Computed properties of BaSrCd2Bi2H2 (P4mm)

This crystal was modelled from BaMgBiF (P4/nmm; itself a constructed crystal) by replacing Mg by Cd, then replacing F by H, then making a 1 + 1 superlattice of Ba and Sr (100) planes (on the ordered crystal's own axes).

We optimised the atoms and lattice with plane-wave r2SCAN in VASP, keeping the symmetry. We then ran the hybrid HSE06 (VASP) on the result. For comparison we relaxed it with PBEsol (GPAW).

Computing times, on virtual CPUs of a shared Intel Xeon server
Method | k-points | One run
r2SCAN (VASP) | 6×6×3 | not given
PBEsol (GPAW) | 6×6×3 | 88 s on 2 CPUs
mTASK (VASP) | 6×6×3 | not given
r2SCAN+D4 (VASP) | 6×6×3 | not given
M08-SO (VASP) | 3×3×2 | not given
HSE06 (VASP) | 3×3×2 | not given
One run is the wall time to compute the 8-atom cell from scratch, at fixed geometry with those k-points, plus any analysis of its bands, orbitals and charges, which differs between methods.

Spin-orbit coupling is left out of the properties listed below, though the crystal holds Bi. Optical values are for the mean permittivity over polarisations, from direct transitions, broadened by 0.1 eV or more, and lack excitons, local fields and phonons. They have a k-mesh of their own (10×10×4), which can leave them a few per cent off. For HSE06 they come from the transitions of r2SCAN, all moved by the difference between the direct gaps, which can jump by a few tenths of an eV where that gap changes its k-point or its bands. The onset of absorption is not the band gap. In tests on known crystals, it was typically 23% too low in PBEsol and 8% too low in r2SCAN, but 9% too high with the hybrid HSE06.

The crystal is tetragonal (P4mm). Its primitive cell in POSCAR format:
BaSrCd2Bi2H2
1.0
-4.6642 0 0
0 0 -4.6642
0 -9.3523 0
H Cd Sr Ba Bi
2 2 1 1 2
Direct
0 0 0.4897
0.5 0.5 0.4897
0 0 0.0043
0.5 0.5 0.0043
0 0.5 0.369
0.5 0 0.6347
0 0.5 0.7996
0.5 0 0.2087

Property | Method and value
Band gap (eV) | r2SCAN gives 0.47, HSE06 gives 0.74, PBEsol gives 0.00
Formation energy (eV/atom) | r2SCAN gives −0.599, PBEsol gives −0.505
Volume per atom (Å³) | r2SCAN gives 25.43, PBEsol gives 24.04
Onset of strong absorption (10 per μm), in eV | r2SCAN gives 1.79, HSE06 gives 2.00
Reflectance at 589 nm (%) | r2SCAN gives 44.5, HSE06 gives 41.9, PBEsol gives 47.4

In r2SCAN the valence edge is mainly Bi p; the conduction edge is mainly Cd s. M08-SO typically makes a semiconductor's gap 1.7 eV too wide. The hybrid M08-SO in the program VASP disagrees on the band gap, giving 2.63 eV.

At 0 K, the machine-learned potential PET-OMAD-S finds no imaginary vibration in a supercell of 64 atoms.